Relaxed structures from a DFT study of CH3C(CH2)OH adsorbed on Ni(111)

They can include metastable forms and reference structures, such as a clean host or a free molecule. Learned potentials proposed many of the starting structures, and made any amorphous part.

A slab (C3H6Ni64O, net moment 39 μB), relaxed in rev-vdW-DF2 with the first 32 atoms held:
74
Lattice="9.8909 0 0 -4.9455 8.5658 0 0 0 22.5" pbc="T T F"
Ni 0 0 6
Ni 2.473 0 6
Ni 4.946 0 6
Ni 7.418 0 6
Ni -1.236 2.141 6
Ni 1.236 2.141 6
Ni 3.709 2.141 6
Ni 6.182 2.141 6
Ni -2.473 4.283 6
Ni 0 4.283 6
Ni 2.473 4.283 6
Ni 4.946 4.283 6
Ni -3.709 6.424 6
Ni -1.236 6.424 6
Ni 1.236 6.424 6
Ni 3.709 6.424 6
Ni 0 1.428 8.019
Ni 2.473 1.428 8.019
Ni 4.946 1.428 8.019
Ni 7.418 1.428 8.019
Ni -1.236 3.569 8.019
Ni 1.236 3.569 8.019
Ni 3.709 3.569 8.019
Ni 6.182 3.569 8.019
Ni -2.473 5.71 8.019
Ni 0 5.71 8.019
Ni 2.473 5.71 8.019
Ni 4.946 5.71 8.019
Ni -3.709 7.852 8.019
Ni -1.236 7.852 8.019
Ni 1.236 7.852 8.019
Ni 3.709 7.852 8.019
Ni 3.715 0.712 10.024
Ni 6.197 0.708 10.039
Ni 8.659 0.711 10.048
Ni -0.005 2.844 10.044
Ni 2.479 2.848 10.025
Ni 4.966 2.84 10.047
Ni 7.423 2.847 10.03
Ni -1.227 4.991 10.025
Ni 1.247 4.994 10.025
Ni 3.715 4.989 10.017
Ni 6.183 4.991 10.021
Ni -2.467 7.135 10.029
Ni 0.008 7.134 10.022
Ni 4.95 7.141 10.033
Ni 1.23 0.704 10.052
Ni 2.479 7.161 10.051
Ni 1.263 2.149 12.021
Ni 3.716 2.135 12.028
Ni -2.47 4.317 12.006
Ni 0.018 4.297 12.023
Ni 2.484 4.274 12.027
Ni 4.953 4.276 12.027
Ni -3.693 6.409 12.018
Ni -1.225 6.421 12.029
Ni 1.238 6.408 12.016
Ni 3.715 6.379 11.991
Ni -0.014 8.549 12.006
Ni -2.451 8.558 12.028
Ni 6.183 2.135 12.067
Ni -1.219 2.187 12.058
Ni -4.904 8.546 12.081
Ni 2.481 8.531 12.159
C 7.585 1.42 13.71
H 8.447 2.122 13.924
C 7.886 0.046 14.065
H 6.656 1.827 14.153
O 4.346 8.415 14.217
H 4.516 7.457 14.357
H 2.276 6.739 14.919
H 1.042 8.016 14.871
C 2.11 7.822 15.036
H 2.375 8.112 16.07

A slab (C3H6Ni64O, net moment 38.9 μB), relaxed in rev-vdW-DF2 with the first 32 atoms held:
74
Lattice="9.8909 0 0 -4.9455 8.5658 0 0 0 22.5" pbc="T T F"
Ni 0 0 6
Ni 2.473 0 6
Ni 4.946 0 6
Ni 7.418 0 6
Ni -1.236 2.141 6
Ni 1.236 2.141 6
Ni 3.709 2.141 6
Ni 6.182 2.141 6
Ni -2.473 4.283 6
Ni 0 4.283 6
Ni 2.473 4.283 6
Ni 4.946 4.283 6
Ni -3.709 6.424 6
Ni -1.236 6.424 6
Ni 1.236 6.424 6
Ni 3.709 6.424 6
Ni 0 1.428 8.019
Ni 2.473 1.428 8.019
Ni 4.946 1.428 8.019
Ni 7.418 1.428 8.019
Ni -1.236 3.569 8.019
Ni 1.236 3.569 8.019
Ni 3.709 3.569 8.019
Ni 6.182 3.569 8.019
Ni -2.473 5.71 8.019
Ni 0 5.71 8.019
Ni 2.473 5.71 8.019
Ni 4.946 5.71 8.019
Ni -3.709 7.852 8.019
Ni -1.236 7.852 8.019
Ni 1.236 7.852 8.019
Ni 3.709 7.852 8.019
Ni 1.239 0.706 10.017
Ni 3.714 0.711 10.029
Ni 6.192 0.71 10.024
Ni 0.002 2.862 10.043
Ni 2.481 2.857 10.018
Ni 4.952 2.857 10.025
Ni 7.429 2.855 10.036
Ni -1.226 4.988 10.043
Ni 3.711 4.996 10.03
Ni -2.469 7.133 10.024
Ni 0.008 7.134 10.02
Ni 2.478 7.133 10.027
Ni 4.949 7.134 10.029
Ni 8.663 0.73 10.05
Ni 1.216 4.979 10.069
Ni 6.203 4.986 10.051
Ni 1.273 2.114 11.978
Ni 3.715 2.137 12.026
Ni 6.158 2.121 12.005
Ni 2.492 4.277 12.026
Ni 4.943 4.281 12.027
Ni -3.709 6.43 12.027
Ni 1.253 6.434 12.019
Ni 3.715 6.423 12.03
Ni -1.232 6.455 11.998
Ni -4.931 8.555 12.03
Ni -2.466 8.564 12.028
Ni 0.007 8.565 12.023
Ni 2.477 8.557 12.026
Ni -1.224 2.119 12.078
Ni 7.407 4.29 12.072
Ni 0.027 4.299 12.211
C -1.236 3.55 13.697
H -1.31 2.471 14.002
H -2.195 4.074 13.966
H 1.055 2.647 14.289
C -0.072 4.227 14.253
H -1.022 6.142 14.57
O 0.961 3.5 14.78
H 0.734 6.114 14.909
C -0.199 5.537 14.976
H -0.397 5.331 16.043

A slab (C3H6Ni64O, net moment 38.9 μB), relaxed in rev-vdW-DF2 with the first 32 atoms held:
74
Lattice="9.8909 0 0 -4.9455 8.5658 0 0 0 22.5" pbc="T T F"
Ni 0 0 6
Ni 2.473 0 6
Ni 4.946 0 6
Ni 7.418 0 6
Ni -1.236 2.141 6
Ni 1.236 2.141 6
Ni 3.709 2.141 6
Ni 6.182 2.141 6
Ni -2.473 4.283 6
Ni 0 4.283 6
Ni 2.473 4.283 6
Ni 4.946 4.283 6
Ni -3.709 6.424 6
Ni -1.236 6.424 6
Ni 1.236 6.424 6
Ni 3.709 6.424 6
Ni 0 1.428 8.019
Ni 2.473 1.428 8.019
Ni 4.946 1.428 8.019
Ni 7.418 1.428 8.019
Ni -1.236 3.569 8.019
Ni 1.236 3.569 8.019
Ni 3.709 3.569 8.019
Ni 6.182 3.569 8.019
Ni -2.473 5.71 8.019
Ni 0 5.71 8.019
Ni 2.473 5.71 8.019
Ni 4.946 5.71 8.019
Ni -3.709 7.852 8.019
Ni -1.236 7.852 8.019
Ni 1.236 7.852 8.019
Ni 3.709 7.852 8.019
Ni 1.245 0.715 10.023
Ni 3.714 0.715 10.022
Ni 6.185 0.709 10.028
Ni 8.659 0.707 10.024
Ni 0.004 2.85 10.019
Ni 2.478 2.874 10.049
Ni 4.95 2.859 10.035
Ni 7.421 2.852 10.029
Ni -1.233 4.996 10.023
Ni 1.25 4.99 10.049
Ni 3.709 4.992 10.037
Ni 6.175 4.988 10.038
Ni -2.467 7.138 10.016
Ni 4.943 7.135 10.026
Ni 0.02 7.126 10.051
Ni 2.477 7.125 10.057
Ni 0.011 0.014 12.018
Ni 2.477 0.002 12.024
Ni 4.943 0.009 12.025
Ni 7.422 0.012 12.019
Ni 1.235 2.136 12.011
Ni 3.713 2.114 12.014
Ni 6.187 2.136 12.027
Ni 8.654 2.132 12.028
Ni -0.029 4.255 11.997
Ni 7.415 4.272 12.024
Ni -3.67 6.438 12.003
Ni -1.254 6.421 12.017
Ni 4.943 4.271 12.077
Ni 1.19 6.427 12.096
Ni 3.765 6.439 12.057
Ni 2.462 4.288 12.173
C 3.713 5.118 13.748
H 3.997 6.193 13.952
C 2.331 4.799 14.056
H 4.477 4.454 14.196
O 1.466 5.944 14.185
H 2.004 6.737 14.406
H 2.543 2.815 14.855
H 0.875 3.446 14.891
C 1.933 3.715 15.018
H 2.081 4.07 16.055

A slab (C3H6Ni64O, net moment 39 μB), relaxed in rev-vdW-DF2 with the first 32 atoms held:
74
Lattice="9.8909 0 0 -4.9455 8.5658 0 0 0 22.5" pbc="T T F"
Ni 0 0 6
Ni 2.473 0 6
Ni 4.946 0 6
Ni 7.418 0 6
Ni -1.236 2.141 6
Ni 1.236 2.141 6
Ni 3.709 2.141 6
Ni 6.182 2.141 6
Ni -2.473 4.283 6
Ni 0 4.283 6
Ni 2.473 4.283 6
Ni 4.946 4.283 6
Ni -3.709 6.424 6
Ni -1.236 6.424 6
Ni 1.236 6.424 6
Ni 3.709 6.424 6
Ni 0 1.428 8.019
Ni 2.473 1.428 8.019
Ni 4.946 1.428 8.019
Ni 7.418 1.428 8.019
Ni -1.236 3.569 8.019
Ni 1.236 3.569 8.019
Ni 3.709 3.569 8.019
Ni 6.182 3.569 8.019
Ni -2.473 5.71 8.019
Ni 0 5.71 8.019
Ni 2.473 5.71 8.019
Ni 4.946 5.71 8.019
Ni -3.709 7.852 8.019
Ni -1.236 7.852 8.019
Ni 1.236 7.852 8.019
Ni 3.709 7.852 8.019
Ni 1.239 0.708 10.022
Ni 3.718 0.71 10.02
Ni 6.197 0.707 10.038
Ni 8.652 0.708 10.036
Ni 0.008 2.852 10.029
Ni 2.48 2.853 10.016
Ni 4.949 2.856 10.029
Ni 7.423 2.852 10.029
Ni -1.23 4.994 10.03
Ni 1.239 5.004 10.032
Ni 6.186 4.993 10.027
Ni -2.469 7.136 10.027
Ni 0.015 7.129 10.039
Ni 2.482 7.133 10.041
Ni 3.716 5.017 10.052
Ni 4.935 7.125 10.052
Ni 0.037 0.018 12.005
Ni 4.922 0.014 12.007
Ni -1.228 2.146 12.024
Ni 1.245 2.139 12.028
Ni 3.713 2.139 12.023
Ni 6.188 2.144 12.023
Ni 2.471 4.243 11.987
Ni -2.464 4.278 12.031
Ni 0.002 4.273 12.028
Ni 4.96 4.275 12.023
Ni -3.688 6.415 12.015
Ni -1.232 6.418 12.024
Ni -2.463 8.564 12.021
Ni 7.423 0.004 12.071
Ni 1.243 6.41 12.077
Ni 3.738 6.425 12.221
C 2.459 7.14 13.725
H 1.494 6.656 14.027
H 2.427 8.232 13.988
H 2.867 4.704 14.295
C 3.639 6.483 14.268
H 4.803 8.278 14.573
O 3.55 5.221 14.788
H 5.681 6.753 14.9
C 4.709 7.26 14.979
H 4.442 7.325 16.05

A slab (C3H6Ni64O, net moment 38.8 μB), relaxed in rev-vdW-DF2 with the first 32 atoms held:
74
Lattice="9.8909 0 0 -4.9455 8.5658 0 0 0 22.5" pbc="T T F"
Ni 0 0 6
Ni 2.473 0 6
Ni 4.946 0 6
Ni 7.418 0 6
Ni -1.236 2.141 6
Ni 1.236 2.141 6
Ni 3.709 2.141 6
Ni 6.182 2.141 6
Ni -2.473 4.283 6
Ni 0 4.283 6
Ni 2.473 4.283 6
Ni 4.946 4.283 6
Ni -3.709 6.424 6
Ni -1.236 6.424 6
Ni 1.236 6.424 6
Ni 3.709 6.424 6
Ni 0 1.428 8.019
Ni 2.473 1.428 8.019
Ni 4.946 1.428 8.019
Ni 7.418 1.428 8.019
Ni -1.236 3.569 8.019
Ni 1.236 3.569 8.019
Ni 3.709 3.569 8.019
Ni 6.182 3.569 8.019
Ni -2.473 5.71 8.019
Ni 0 5.71 8.019
Ni 2.473 5.71 8.019
Ni 4.946 5.71 8.019
Ni -3.709 7.852 8.019
Ni -1.236 7.852 8.019
Ni 1.236 7.852 8.019
Ni 3.709 7.852 8.019
Ni 3.71 0.711 10.025
Ni 6.186 0.711 10.029
Ni 8.662 0.712 10.024
Ni 0.007 2.86 10.043
Ni 2.473 2.857 10.036
Ni 4.948 2.857 10.024
Ni 7.421 2.857 10.02
Ni 1.233 4.986 10.043
Ni 6.187 4.996 10.027
Ni -2.469 7.132 10.029
Ni -0.002 7.135 10.018
Ni 2.482 7.135 10.017
Ni 4.95 7.136 10.029
Ni 1.24 0.73 10.051
Ni -1.207 4.98 10.069
Ni 3.696 4.987 10.051
Ni 3.745 2.121 12.006
Ni 6.184 2.138 12.023
Ni 8.63 2.122 11.996
Ni 4.954 4.281 12.026
Ni 7.403 4.283 12.017
Ni -3.708 6.423 12.03
Ni -1.238 6.434 12.026
Ni 3.715 6.433 12.03
Ni 1.246 6.458 11.978
Ni -2.464 8.556 12.027
Ni 0.006 8.563 12.026
Ni 2.477 8.561 12.029
Ni 4.944 8.554 12.028
Ni 1.242 2.119 12.073
Ni 2.49 4.294 12.079
Ni -0.024 4.285 12.208
C 1.254 3.567 13.7
H 1.28 2.475 13.97
H 2.224 4.047 14.004
C 0.083 4.234 14.251
H 0.877 6.004 14.279
H -1.095 2.45 14.563
O 0.189 5.494 14.774
H -1.957 3.982 14.897
C -0.989 3.466 14.969
H -0.717 3.399 16.039
